Relaxed surfaces of VIn3O6 (Ia-3)

Miller indices refer to the conventional cell with roughly a = 9.9 Å. A slab's termination, or an adsorbate's site, needn't be the most stable one. Unless it was free, the lattice is the bulk crystal's, which may come from another functional.

A (111) slab with H2O added as an adsorbate (2 H, 48 In, 97 O and 16 V atoms), relaxed in r2SCAN+U with the first 46 atoms held:
163
Lattice="14.12 0 0 7.06 12.2283 0 0 0 25.2237" pbc="T T F"
O 17.606 7.927 6.042
O 16.059 5.133 6.052
O 5.166 5.218 6.058
O 3.759 2.089 6.339
O 14.053 7.927 6.332
O 6.9 8.311 6.34
O 10.8 8.125 6.475
O 8.708 11.033 6.48
O 12.275 11.402 6.473
O 6.788 1.867 6.612
O 12.347 5.409 6.605
O 19.716 11.059 6.573
In 3.333 0.095 6.795
In 8.841 8.94 6.797
In 12.541 9.297 6.792
V 3.527 6.107 6.888
In 15.898 8.79 6.937
In 2.082 3.243 6.955
In 6.728 6.285 6.965
In 5.291 3.347 7.089
In 14.375 5.963 7.08
In 19.159 9.015 7.071
V 6.934 0.025 7.187
V 10.677 6.207 7.18
V 7.105 12.089 7.175
In 8.505 2.844 7.346
In 12.335 3.433 7.343
In 17.996 12.028 7.326
O 9.049 0.719 7.429
O 12.491 1.341 7.427
O 10.229 4.036 7.41
O 1.468 1.232 7.504
O 8.781 6.759 7.508
O 14.459 10.337 7.511
O 14.382 3.849 7.941
O 7.113 4.402 7.947
O 17.355 10.046 7.866
O 3.573 4.319 8.063
O 5.049 7.046 8.072
O 16.075 6.965 8.058
O 8.993 9.3 8.906
O 12.12 9.275 8.898
O 10.627 12.007 8.906
O 6.836 0.234 9.103
O 10.905 6.197 9.094
O 6.977 11.902 9.093
O 5.547 2.81 9.429
O 13.769 5.997 9.412
O 19.489 9.535 9.395
O 8.669 2.766 9.483
O 12.184 3.326 9.482
O 17.985 12.165 9.481
In 8.895 0.694 9.741
In 1.777 0.76 9.693
In 12.595 1.214 9.738
In 10.286 4.178 9.739
In 9.039 7.272 9.7
In 13.891 10.309 9.691
V 7.019 4.05 9.932
V 14.115 4.112 9.93
V 10.587 10.19 9.889
V 17.68 10.152 9.938
In 5.038 0.897 10.126
In 3.808 3.972 10.117
In 15.625 6.953 10.101
In 5.243 7.44 10.114
In 12.377 7.417 10.114
In 7.286 10.025 10.122
O 14.436 2.118 10.433
O 16.003 4.831 10.424
O 5.476 5.348 10.413
O 8.589 5.324 10.431
O 17.307 8.249 10.427
O 15.809 10.879 10.459
O 14.159 8.493 10.712
O 3.2 1.912 10.766
O 7.323 7.931 10.766
O 10.566 8.363 10.892
O 9.021 11.117 10.879
O 12.188 11.085 10.891
O 8.999 1.148 11.835
O 12.164 1.101 11.834
O 10.605 3.863 11.845
O 7 3.733 11.952
O 13.84 4.281 11.956
O 17.964 10.324 12.033
O 5.378 1.334 12.29
O 3.829 4.045 12.308
O 12.603 6.899 12.275
O 15.647 6.91 12.311
O 5.151 7.428 12.291
O 6.742 10.106 12.284
In 13.888 2.177 12.613
In 8.792 4.817 12.599
In 15.92 4.795 12.602
In 5.523 5.293 12.602
In 17.357 8.289 12.631
In 16.141 11.33 12.616
V 10.585 2.041 12.836
V 3.495 2.059 12.783
V 7.052 8.119 12.79
V 14.166 8.162 12.799
In 7.287 1.923 13.024
In 12.139 4.952 13.024
In 10.9 8.051 12.985
In 8.575 11.013 12.981
In 12.308 11.513 12.983
In 19.407 11.48 13.052
O 8.992 8.903 13.244
O 12.569 9.43 13.248
O 10.273 12.214 13.236
O 1.679 2.711 13.296
O 7.391 6.222 13.29
O 15.589 9.425 13.359
O 10.27 6.039 13.618
O 14.356 12.001 13.634
O 14.205 0.306 13.67
O 10.552 0.264 13.833
O 12.176 2.907 13.825
O 9.018 2.983 13.821
O 16.104 5.184 14.653
O 5.094 5.278 14.658
O 17.6 7.903 14.669
O 3.856 2.166 14.758
O 6.792 8.375 14.776
O 14.083 7.822 14.87
O 6.706 1.895 15.214
O 12.388 5.46 15.209
O 19.691 10.991 15.205
O 10.952 8.198 15.297
O 8.697 10.872 15.338
O 12.148 11.492 15.293
In 3.215 0.185 15.365
In 8.841 8.785 15.378
In 12.692 9.372 15.401
V 10.491 6.017 15.535
V 0.025 0.011 15.636
In 2.011 3.211 15.609
In 6.792 6.268 15.64
V 14.245 12.204 15.553
In 15.877 8.876 15.659
In 5.278 3.44 15.753
In 14.445 5.932 15.791
V 17.642 6.119 15.835
In 19.092 8.986 15.781
In 8.622 2.94 15.927
In 12.315 3.293 15.926
In 17.817 12.133 15.931
O 1.52 1.18 16.101
O 8.826 6.815 16.117
O 10.359 4.118 16.245
O 14.384 10.381 16.162
O 8.882 0.835 16.261
O 12.379 1.224 16.363
O 14.268 3.896 16.394
O 7.112 4.309 16.387
O 17.411 10.139 16.394
O 3.566 4.252 16.656
O 16.046 6.982 16.687
O 5.116 7.095 16.679
H 13.151 0.448 17.595
O 20.888 11.939 17.729
H 0.447 0.11 18.201

A (111) slab with H2O added as an adsorbate (2 H, 48 In, 97 O and 16 V atoms), relaxed in r2SCAN+U with the first 46 atoms held:
163
Lattice="14.12 0 0 7.06 12.2283 0 0 0 25.2237" pbc="T T F"
O 17.606 7.927 6.042
O 16.059 5.133 6.052
O 5.166 5.218 6.058
O 3.759 2.089 6.339
O 14.053 7.927 6.332
O 6.9 8.311 6.34
O 10.8 8.125 6.475
O 8.708 11.033 6.48
O 12.275 11.402 6.473
O 6.788 1.867 6.612
O 12.347 5.409 6.605
O 19.716 11.059 6.573
In 3.333 0.095 6.795
In 8.841 8.94 6.797
In 12.541 9.297 6.792
V 3.527 6.107 6.888
In 15.898 8.79 6.937
In 2.082 3.243 6.955
In 6.728 6.285 6.965
In 5.291 3.347 7.089
In 14.375 5.963 7.08
In 19.159 9.015 7.071
V 6.934 0.025 7.187
V 10.677 6.207 7.18
V 7.105 12.089 7.175
In 8.505 2.844 7.346
In 12.335 3.433 7.343
In 17.996 12.028 7.326
O 9.049 0.719 7.429
O 12.491 1.341 7.427
O 10.229 4.036 7.41
O 1.468 1.232 7.504
O 8.781 6.759 7.508
O 14.459 10.337 7.511
O 14.382 3.849 7.941
O 7.113 4.402 7.947
O 17.355 10.046 7.866
O 3.573 4.319 8.063
O 5.049 7.046 8.072
O 16.075 6.965 8.058
O 8.993 9.3 8.906
O 12.12 9.275 8.898
O 10.627 12.007 8.906
O 6.836 0.234 9.103
O 10.905 6.197 9.094
O 6.977 11.902 9.093
O 5.56 2.815 9.419
O 13.774 5.998 9.414
O 19.49 9.532 9.398
O 8.67 2.768 9.483
O 12.187 3.33 9.48
O 17.986 12.165 9.48
In 8.893 0.694 9.739
In 1.777 0.763 9.69
In 12.593 1.215 9.734
In 10.286 4.18 9.737
In 9.038 7.275 9.7
In 13.886 10.314 9.695
V 7.017 4.051 9.933
V 14.117 4.115 9.928
V 17.679 10.15 9.936
V 10.587 10.194 9.889
In 5.033 0.904 10.126
In 3.808 3.955 10.112
In 15.626 6.955 10.103
In 5.242 7.431 10.118
In 12.377 7.419 10.112
In 7.287 10.025 10.126
O 14.43 2.122 10.434
O 16.016 4.832 10.444
O 5.458 5.337 10.436
O 8.587 5.329 10.429
O 17.309 8.245 10.425
O 15.809 10.878 10.456
O 3.202 1.916 10.721
O 14.159 8.496 10.711
O 7.318 7.93 10.769
O 10.565 8.367 10.889
O 9.021 11.118 10.889
O 12.183 11.092 10.902
O 8.998 1.145 11.832
O 12.153 1.106 11.832
O 10.612 3.876 11.837
O 7.003 3.735 11.953
O 13.845 4.297 11.951
O 17.961 10.317 12.026
O 5.363 1.357 12.281
O 3.839 3.987 12.33
O 12.602 6.907 12.274
O 15.643 6.913 12.312
O 5.146 7.415 12.298
O 6.741 10.109 12.29
In 13.88 2.199 12.595
In 8.796 4.823 12.594
In 15.911 4.795 12.611
In 5.521 5.281 12.626
In 17.355 8.287 12.628
In 16.139 11.332 12.613
V 10.588 2.046 12.832
V 3.488 2.081 12.802
V 7.049 8.116 12.792
V 14.161 8.172 12.799
In 7.289 1.925 13.016
In 12.135 4.964 13.022
In 10.899 8.059 12.984
In 8.581 11.015 12.989
In 12.289 11.536 12.992
In 19.397 11.471 13.043
O 3.189 0.062 13.249
O 8.99 8.902 13.237
O 12.56 9.446 13.244
O 1.667 2.697 13.34
O 7.385 6.215 13.299
O 15.59 9.428 13.358
O 14.195 0.323 13.634
O 10.266 6.049 13.616
O 14.347 11.999 13.624
O 10.555 0.253 13.831
O 12.18 2.926 13.814
O 9.039 2.986 13.807
O 16.098 5.193 14.647
O 5.083 5.245 14.685
O 17.605 7.911 14.663
O 6.788 8.374 14.77
O 3.808 2.194 14.866
O 14.076 7.842 14.867
O 6.733 1.904 15.175
O 12.387 5.474 15.2
O 19.708 10.997 15.233
O 10.948 8.209 15.295
O 8.682 10.891 15.301
O 12.124 11.512 15.275
In 3.179 0.207 15.407
In 8.836 8.799 15.372
In 12.682 9.393 15.397
V 10.493 6.03 15.531
V 14.244 12.22 15.543
V 14.069 0.143 15.554
In 1.99 3.219 15.634
In 6.789 6.26 15.642
In 15.875 8.898 15.648
In 5.287 3.397 15.819
In 14.44 5.954 15.785
V 17.627 6.135 15.837
In 19.092 8.986 15.776
In 8.636 2.946 15.912
In 12.33 3.296 15.922
In 17.842 12.144 15.936
O 8.824 6.825 16.111
O 1.453 1.174 16.154
O 10.375 4.118 16.24
O 14.378 10.401 16.151
O 8.901 0.845 16.257
O 12.469 1.203 16.25
O 14.262 3.93 16.404
O 7.131 4.312 16.403
O 17.415 10.147 16.39
O 3.507 4.322 16.707
O 16.043 7.007 16.676
O 5.12 7.101 16.686
H 4.213 3.37 17.924
O 4.92 2.66 18.019
H 5.598 3.039 18.592

A (111) slab with H2O added as an adsorbate (2 H, 48 In, 97 O and 16 V atoms), relaxed in r2SCAN+U with the first 46 atoms held:
163
Lattice="14.12 0 0 7.06 12.2283 0 0 0 25.2237" pbc="T T F"
O 17.606 7.927 6.042
O 16.059 5.133 6.052
O 5.166 5.218 6.058
O 3.759 2.089 6.339
O 14.053 7.927 6.332
O 6.9 8.311 6.34
O 10.8 8.125 6.475
O 8.708 11.033 6.48
O 12.275 11.402 6.473
O 6.788 1.867 6.612
O 12.347 5.409 6.605
O 19.716 11.059 6.573
In 3.333 0.095 6.795
In 8.841 8.94 6.797
In 12.541 9.297 6.792
V 3.527 6.107 6.888
In 15.898 8.79 6.937
In 2.082 3.243 6.955
In 6.728 6.285 6.965
In 5.291 3.347 7.089
In 14.375 5.963 7.08
In 19.159 9.015 7.071
V 6.934 0.025 7.187
V 10.677 6.207 7.18
V 7.105 12.089 7.175
In 8.505 2.844 7.346
In 12.335 3.433 7.343
In 17.996 12.028 7.326
O 9.049 0.719 7.429
O 12.491 1.341 7.427
O 10.229 4.036 7.41
O 1.468 1.232 7.504
O 8.781 6.759 7.508
O 14.459 10.337 7.511
O 14.382 3.849 7.941
O 7.113 4.402 7.947
O 17.355 10.046 7.866
O 3.573 4.319 8.063
O 5.049 7.046 8.072
O 16.075 6.965 8.058
O 8.993 9.3 8.906
O 12.12 9.275 8.898
O 10.627 12.007 8.906
O 6.836 0.234 9.103
O 10.905 6.197 9.094
O 6.977 11.902 9.093
O 5.546 2.81 9.444
O 13.768 6 9.405
O 19.482 9.533 9.395
O 8.663 2.763 9.481
O 12.184 3.326 9.479
O 17.979 12.162 9.478
In 8.895 0.695 9.744
In 1.779 0.758 9.691
In 12.595 1.213 9.727
In 10.282 4.174 9.734
In 9.044 7.273 9.701
In 13.89 10.312 9.693
V 7.023 4.053 9.933
V 14.112 4.116 9.928
V 10.59 10.188 9.896
V 17.673 10.151 9.938
In 5.042 0.897 10.139
In 3.799 3.97 10.123
In 15.618 6.951 10.103
In 5.232 7.435 10.113
In 12.377 7.422 10.117
In 7.286 10.023 10.104
O 14.443 2.123 10.417
O 16 4.832 10.438
O 5.469 5.341 10.408
O 8.594 5.328 10.435
O 17.301 8.243 10.424
O 15.805 10.886 10.472
O 14.166 8.5 10.71
O 3.201 1.908 10.779
O 7.31 7.925 10.752
O 10.562 8.373 10.895
O 9.022 11.113 10.872
O 12.199 11.098 10.905
O 12.189 1.056 11.807
O 8.997 1.154 11.845
O 10.582 3.807 11.825
O 13.822 4.279 11.944
O 7.018 3.748 11.953
O 17.951 10.306 12.032
O 5.378 1.346 12.326
O 3.818 4.048 12.328
O 12.615 6.915 12.25
O 15.636 6.91 12.319
O 5.137 7.407 12.295
O 6.739 10.105 12.261
In 13.88 2.178 12.583
In 8.827 4.846 12.62
In 15.9 4.799 12.626
In 5.528 5.271 12.588
In 17.341 8.278 12.626
In 16.135 11.329 12.628
V 10.6 2.026 12.825
V 3.477 2.053 12.792
V 7.044 8.131 12.757
V 14.146 8.166 12.805
In 7.295 1.945 13.025
In 12.107 4.946 12.998
In 10.89 8.006 13.001
In 8.587 10.988 12.971
In 12.307 11.513 13.005
In 19.406 11.464 13.022
O 8.977 8.885 13.222
O 10.269 12.21 13.242
O 1.663 2.712 13.302
O 7.379 6.233 13.285
O 12.569 9.436 13.265
O 15.588 9.43 13.374
O 14.222 0.3 13.63
O 10.302 6.008 13.624
O 14.362 12.044 13.675
O 10.568 0.249 13.827
O 12.156 2.827 13.795
O 8.997 3.003 13.839
O 5.222 5.158 14.688
O 16.109 5.175 14.687
O 17.594 7.863 14.662
O 6.769 8.413 14.733
O 3.815 2.136 14.782
O 14.077 7.834 14.891
O 12.465 5.372 15.043
O 19.705 10.983 15.212
O 6.763 1.991 15.315
O 10.938 8.25 15.261
O 8.667 10.873 15.314
O 12.145 11.516 15.318
In 3.173 0.153 15.381
In 8.839 8.79 15.364
In 12.681 9.373 15.435
V 14.08 0.12 15.541
In 6.813 6.332 15.515
In 1.979 3.205 15.645
V 14.247 12.204 15.587
In 15.87 8.86 15.657
In 5.229 3.363 15.781
In 14.392 5.941 15.835
V 10.669 6.149 15.774
V 17.632 6.103 15.847
In 19.079 8.971 15.75
In 8.771 2.864 15.925
In 12.351 3.277 15.899
In 17.878 12.112 15.928
O 1.478 1.169 16.124
O 8.792 6.813 16.064
O 12.499 1.175 16.249
O 14.391 10.398 16.158
O 8.925 0.781 16.275
O 10.424 4.029 16.353
O 17.418 10.116 16.382
O 14.274 3.904 16.452
O 7.192 4.316 16.634
O 5.142 7.061 16.633
O 3.581 4.231 16.688
O 16.058 6.965 16.691
O 11.616 6.527 17.348
H 7.321 4.612 17.544
H 11.612 5.807 17.989

A (111) slab (48 In, 96 O and 16 V atoms), relaxed in r2SCAN+U with the first 46 atoms held:
160
Lattice="14.12 0 0 7.06 12.2283 0 0 0 25.2237" pbc="T T F"
O 17.606 7.927 6.042
O 16.059 5.133 6.052
O 5.166 5.218 6.058
O 3.759 2.089 6.339
O 14.053 7.927 6.332
O 6.9 8.311 6.34
O 10.8 8.125 6.475
O 8.708 11.033 6.48
O 12.275 11.402 6.473
O 6.788 1.867 6.612
O 12.347 5.409 6.605
O 19.716 11.059 6.573
In 3.333 0.095 6.795
In 8.841 8.94 6.797
In 12.541 9.297 6.792
V 3.527 6.107 6.888
In 15.898 8.79 6.937
In 2.082 3.243 6.955
In 6.728 6.285 6.965
In 5.291 3.347 7.089
In 14.375 5.963 7.08
In 19.159 9.015 7.071
V 6.934 0.025 7.187
V 10.677 6.207 7.18
V 7.105 12.089 7.175
In 8.505 2.844 7.346
In 12.335 3.433 7.343
In 17.996 12.028 7.326
O 9.049 0.719 7.429
O 12.491 1.341 7.427
O 10.229 4.036 7.41
O 1.468 1.232 7.504
O 8.781 6.759 7.508
O 14.459 10.337 7.511
O 14.382 3.849 7.941
O 7.113 4.402 7.947
O 17.355 10.046 7.866
O 3.573 4.319 8.063
O 5.049 7.046 8.072
O 16.075 6.965 8.058
O 8.993 9.3 8.906
O 12.12 9.275 8.898
O 10.627 12.007 8.906
O 6.836 0.234 9.103
O 10.905 6.197 9.094
O 6.977 11.902 9.093
O 5.545 2.808 9.429
O 13.769 6 9.408
O 19.488 9.536 9.397
O 8.667 2.764 9.482
O 12.183 3.326 9.482
O 17.983 12.164 9.48
In 8.896 0.695 9.743
In 1.779 0.758 9.693
In 12.596 1.213 9.733
In 10.284 4.176 9.738
In 9.039 7.271 9.7
In 13.89 10.312 9.693
V 7.016 4.05 9.932
V 14.115 4.115 9.925
V 10.588 10.19 9.889
V 17.678 10.151 9.937
In 5.039 0.897 10.133
In 3.806 3.968 10.118
In 15.623 6.953 10.101
In 5.242 7.438 10.115
In 12.377 7.419 10.112
In 7.286 10.024 10.121
O 14.441 2.126 10.42
O 16.003 4.832 10.425
O 5.472 5.346 10.412
O 8.589 5.323 10.43
O 17.305 8.248 10.425
O 15.807 10.885 10.465
O 14.16 8.495 10.711
O 3.2 1.908 10.772
O 7.321 7.93 10.764
O 10.566 8.365 10.891
O 9.02 11.114 10.88
O 12.189 11.088 10.897
O 12.187 1.081 11.824
O 9.011 1.16 11.841
O 10.595 3.852 11.842
O 6.994 3.73 11.946
O 13.837 4.289 11.95
O 17.96 10.317 12.03
O 5.378 1.337 12.301
O 3.828 4.04 12.31
O 12.604 6.901 12.272
O 15.643 6.908 12.311
O 5.148 7.424 12.29
O 6.745 10.101 12.287
In 13.888 2.187 12.589
In 8.788 4.812 12.599
In 15.922 4.793 12.606
In 5.52 5.288 12.602
In 17.353 8.284 12.628
In 16.144 11.331 12.618
V 10.589 2.038 12.834
V 3.489 2.056 12.793
V 7.053 8.111 12.789
V 14.165 8.165 12.8
In 7.287 1.928 13.034
In 12.136 4.953 13.019
In 10.904 8.05 12.985
In 8.588 10.994 12.982
In 12.307 11.518 12.994
In 19.409 11.469 13.036
O 8.992 8.886 13.242
O 12.57 9.433 13.249
O 10.27 12.216 13.242
O 1.673 2.711 13.293
O 7.389 6.217 13.286
O 15.59 9.426 13.36
O 14.221 0.311 13.639
O 10.274 6.036 13.611
O 14.366 12.006 13.636
O 10.575 0.262 13.828
O 12.171 2.898 13.807
O 9.004 2.995 13.828
O 16.115 5.18 14.656
O 5.097 5.267 14.661
O 17.599 7.9 14.664
O 3.838 2.16 14.777
O 6.793 8.367 14.772
O 14.083 7.827 14.871
O 6.708 1.887 15.231
O 12.395 5.452 15.19
O 19.715 10.993 15.226
O 10.955 8.195 15.296
O 8.681 10.875 15.32
O 12.141 11.494 15.296
In 3.19 0.175 15.378
In 8.842 8.787 15.377
In 12.69 9.377 15.405
V 14.088 0.125 15.548
V 10.5 6.013 15.526
In 2.014 3.211 15.637
In 6.796 6.26 15.64
V 14.259 12.204 15.559
In 15.881 8.879 15.66
In 5.28 3.432 15.765
In 14.451 5.937 15.783
V 17.647 6.116 15.836
In 19.095 8.979 15.766
In 8.633 2.941 15.931
In 12.337 3.281 15.919
In 17.857 12.14 15.934
O 1.486 1.177 16.119
O 8.83 6.808 16.101
O 10.383 4.106 16.242
O 14.386 10.382 16.165
O 8.913 0.836 16.252
O 12.486 1.194 16.254
O 14.275 3.91 16.39
O 7.117 4.304 16.391
O 17.423 10.142 16.381
O 3.573 4.254 16.668
O 16.05 6.986 16.683
O 5.119 7.093 16.674

A (111) slab with NH3 added as an adsorbate (3 H, 48 In, 1 N, 96 O and 16 V atoms), relaxed in r2SCAN+U with the first 46 atoms held:
164
Lattice="14.12 0 0 7.06 12.2283 0 0 0 25.2237" pbc="T T F"
O 17.606 7.927 6.042
O 16.059 5.133 6.052
O 5.166 5.218 6.058
O 3.759 2.089 6.339
O 14.053 7.927 6.332
O 6.9 8.311 6.34
O 10.8 8.125 6.475
O 8.708 11.033 6.48
O 12.275 11.402 6.473
O 6.788 1.867 6.612
O 12.347 5.409 6.605
O 19.716 11.059 6.573
In 3.333 0.095 6.795
In 8.841 8.94 6.797
In 12.541 9.297 6.792
V 3.527 6.107 6.888
In 15.898 8.79 6.937
In 2.082 3.243 6.955
In 6.728 6.285 6.965
In 5.291 3.347 7.089
In 14.375 5.963 7.08
In 19.159 9.015 7.071
V 6.934 0.025 7.187
V 10.677 6.207 7.18
V 7.105 12.089 7.175
In 8.505 2.844 7.346
In 12.335 3.433 7.343
In 17.996 12.028 7.326
O 9.049 0.719 7.429
O 12.491 1.341 7.427
O 10.229 4.036 7.41
O 1.468 1.232 7.504
O 8.781 6.759 7.508
O 14.459 10.337 7.511
O 14.382 3.849 7.941
O 7.113 4.402 7.947
O 17.355 10.046 7.866
O 3.573 4.319 8.063
O 5.049 7.046 8.072
O 16.075 6.965 8.058
O 8.993 9.3 8.906
O 12.12 9.275 8.898
O 10.627 12.007 8.906
O 6.836 0.234 9.103
O 10.905 6.197 9.094
O 6.977 11.902 9.093
O 5.559 2.815 9.419
O 13.773 5.998 9.413
O 19.489 9.531 9.397
O 8.67 2.768 9.483
O 12.187 3.329 9.48
O 17.986 12.165 9.48
In 8.893 0.694 9.741
In 1.777 0.763 9.691
In 12.593 1.215 9.734
In 10.286 4.18 9.736
In 9.038 7.275 9.7
In 13.886 10.315 9.694
V 7.016 4.051 9.935
V 14.117 4.115 9.927
V 17.68 10.149 9.935
V 10.587 10.194 9.888
In 5.033 0.905 10.126
In 3.808 3.956 10.113
In 15.625 6.957 10.102
In 5.242 7.428 10.12
In 12.377 7.419 10.112
In 7.286 10.024 10.125
O 14.43 2.121 10.435
O 16.015 4.832 10.443
O 5.459 5.335 10.441
O 8.587 5.329 10.428
O 17.31 8.244 10.425
O 15.809 10.878 10.456
O 3.202 1.918 10.722
O 14.158 8.497 10.709
O 7.317 7.929 10.767
O 10.565 8.367 10.889
O 9.02 11.117 10.887
O 12.183 11.093 10.901
O 8.996 1.146 11.835
O 12.153 1.105 11.833
O 10.612 3.876 11.837
O 7.004 3.734 11.954
O 13.843 4.295 11.95
O 17.961 10.316 12.026
O 5.36 1.359 12.283
O 3.834 3.988 12.331
O 12.602 6.908 12.273
O 15.641 6.917 12.307
O 5.145 7.411 12.3
O 6.739 10.109 12.288
In 13.881 2.198 12.596
In 8.796 4.824 12.592
In 15.907 4.797 12.609
In 5.521 5.275 12.639
In 17.355 8.286 12.628
In 16.138 11.331 12.611
V 10.587 2.046 12.831
V 3.491 2.085 12.805
V 7.048 8.111 12.792
V 14.161 8.174 12.798
In 7.283 1.929 13.023
In 12.136 4.964 13.023
In 10.899 8.058 12.984
In 8.578 11.012 12.985
In 12.287 11.537 12.99
In 19.396 11.47 13.042
O 3.186 0.059 13.242
O 8.989 8.901 13.234
O 12.557 9.448 13.242
O 1.667 2.695 13.345
O 7.388 6.215 13.298
O 15.59 9.429 13.359
O 14.195 0.322 13.636
O 10.267 6.049 13.617
O 14.344 11.998 13.618
O 10.553 0.252 13.831
O 12.18 2.925 13.815
O 9.041 2.988 13.807
O 16.079 5.199 14.639
O 5.102 5.223 14.699
O 17.602 7.901 14.662
O 6.787 8.372 14.767
O 3.809 2.189 14.878
O 14.071 7.846 14.864
O 6.739 1.904 15.182
O 12.387 5.474 15.2
O 19.707 10.993 15.234
O 10.946 8.21 15.296
O 8.677 10.888 15.298
O 12.119 11.513 15.282
In 3.168 0.206 15.39
In 8.832 8.794 15.368
In 12.681 9.396 15.395
V 10.494 6.03 15.531
V 14.26 12.221 15.534
V 14.066 0.141 15.555
In 1.99 3.222 15.632
In 6.787 6.248 15.65
In 15.871 8.891 15.651
In 14.436 5.956 15.789
V 17.622 6.118 15.834
In 19.091 8.975 15.773
In 8.636 2.952 15.908
In 12.332 3.294 15.922
In 5.273 3.383 15.894
In 17.843 12.137 15.933
O 8.825 6.822 16.111
O 1.452 1.169 16.17
O 10.379 4.116 16.245
O 14.376 10.402 16.159
O 8.903 0.843 16.261
O 12.469 1.2 16.254
O 14.262 3.927 16.412
O 7.14 4.309 16.434
O 17.414 10.141 16.388
O 3.496 4.345 16.682
O 16.028 7.01 16.687
O 5.126 7.101 16.692
N 5.213 2.619 18.13
H 4.418 3.202 18.387
H 5.072 1.68 18.479
H 6.039 3.006 18.574

A (111) slab with NH3 added as an adsorbate (3 H, 48 In, 1 N, 96 O and 16 V atoms), relaxed in r2SCAN+U with the first 46 atoms held:
164
Lattice="14.12 0 0 7.06 12.2283 0 0 0 25.2237" pbc="T T F"
O 17.606 7.927 6.042
O 16.059 5.133 6.052
O 5.166 5.218 6.058
O 3.759 2.089 6.339
O 14.053 7.927 6.332
O 6.9 8.311 6.34
O 10.8 8.125 6.475
O 8.708 11.033 6.48
O 12.275 11.402 6.473
O 6.788 1.867 6.612
O 12.347 5.409 6.605
O 19.716 11.059 6.573
In 3.333 0.095 6.795
In 8.841 8.94 6.797
In 12.541 9.297 6.792
V 3.527 6.107 6.888
In 15.898 8.79 6.937
In 2.082 3.243 6.955
In 6.728 6.285 6.965
In 5.291 3.347 7.089
In 14.375 5.963 7.08
In 19.159 9.015 7.071
V 6.934 0.025 7.187
V 10.677 6.207 7.18
V 7.105 12.089 7.175
In 8.505 2.844 7.346
In 12.335 3.433 7.343
In 17.996 12.028 7.326
O 9.049 0.719 7.429
O 12.491 1.341 7.427
O 10.229 4.036 7.41
O 1.468 1.232 7.504
O 8.781 6.759 7.508
O 14.459 10.337 7.511
O 14.382 3.849 7.941
O 7.113 4.402 7.947
O 17.355 10.046 7.866
O 3.573 4.319 8.063
O 5.049 7.046 8.072
O 16.075 6.965 8.058
O 8.993 9.3 8.906
O 12.12 9.275 8.898
O 10.627 12.007 8.906
O 6.836 0.234 9.103
O 10.905 6.197 9.094
O 6.977 11.902 9.093
O 5.547 2.81 9.429
O 13.77 5.996 9.412
O 19.491 9.535 9.396
O 8.669 2.765 9.482
O 12.185 3.326 9.481
O 17.986 12.165 9.481
In 8.895 0.693 9.74
In 1.777 0.759 9.694
In 12.595 1.215 9.738
In 10.286 4.177 9.737
In 9.039 7.272 9.698
In 13.891 10.309 9.691
V 7.019 4.05 9.931
V 14.116 4.11 9.931
V 10.586 10.19 9.891
V 17.682 10.153 9.938
In 5.038 0.897 10.127
In 3.809 3.971 10.118
In 15.625 6.952 10.101
In 5.244 7.44 10.114
In 12.378 7.417 10.112
In 7.287 10.026 10.125
O 14.437 2.117 10.435
O 16.005 4.831 10.424
O 5.475 5.347 10.413
O 8.587 5.324 10.428
O 17.308 8.248 10.425
O 15.81 10.878 10.459
O 14.16 8.493 10.712
O 3.2 1.912 10.769
O 7.324 7.931 10.766
O 10.567 8.361 10.89
O 9.019 11.118 10.884
O 12.187 11.086 10.892
O 8.996 1.146 11.833
O 12.159 1.102 11.831
O 10.603 3.865 11.839
O 6.999 3.731 11.952
O 13.844 4.28 11.955
O 17.968 10.323 12.034
O 5.376 1.334 12.293
O 3.83 4.045 12.311
O 12.605 6.9 12.274
O 15.647 6.91 12.31
O 5.153 7.429 12.292
O 6.741 10.105 12.287
In 13.887 2.172 12.619
In 8.793 4.816 12.595
In 15.92 4.794 12.603
In 5.523 5.293 12.602
In 17.357 8.29 12.625
In 16.144 11.329 12.615
V 10.585 2.042 12.831
V 3.494 2.059 12.786
V 7.056 8.119 12.786
V 14.169 8.162 12.799
In 7.288 1.921 13.022
In 12.14 4.953 13.018
In 10.902 8.051 12.982
In 8.563 11.021 12.991
In 12.305 11.514 12.984
In 19.41 11.485 13.058
O 8.995 8.907 13.24
O 12.571 9.431 13.247
O 10.267 12.214 13.24
O 1.679 2.711 13.3
O 7.392 6.217 13.291
O 15.591 9.425 13.361
O 10.271 6.039 13.616
O 14.356 11.999 13.634
O 14.189 0.308 13.682
O 10.55 0.26 13.83
O 12.173 2.915 13.812
O 9.02 2.981 13.818
O 16.105 5.184 14.656
O 5.095 5.279 14.66
O 17.594 7.895 14.663
O 3.854 2.164 14.765
O 6.8 8.367 14.771
O 14.087 7.825 14.872
O 6.709 1.895 15.214
O 12.39 5.455 15.206
O 19.7 10.975 15.218
O 10.959 8.192 15.294
O 12.146 11.493 15.295
In 3.207 0.182 15.367
In 8.852 8.776 15.369
In 12.694 9.373 15.399
O 8.702 10.863 15.356
V 10.498 6.007 15.532
In 2.007 3.21 15.613
In 6.798 6.265 15.636
V 14.249 12.204 15.552
V 0.01 0.01 15.69
In 15.879 8.88 15.661
In 5.28 3.439 15.751
In 14.445 5.933 15.79
V 17.639 6.115 15.836
In 19.088 8.973 15.751
In 8.627 2.937 15.924
In 12.325 3.273 15.917
In 17.835 12.144 15.927
O 1.512 1.18 16.111
O 8.832 6.811 16.122
O 10.366 4.11 16.242
O 14.385 10.382 16.167
O 8.887 0.833 16.262
O 12.407 1.212 16.314
O 14.27 3.902 16.4
O 7.114 4.306 16.388
O 17.42 10.141 16.399
O 3.567 4.253 16.657
O 16.048 6.983 16.689
O 5.124 7.099 16.682
N 6.949 11.772 17.833
H 13.326 0.25 18.099
H 6.64 10.875 18.19
H 7.831 12.007 18.274
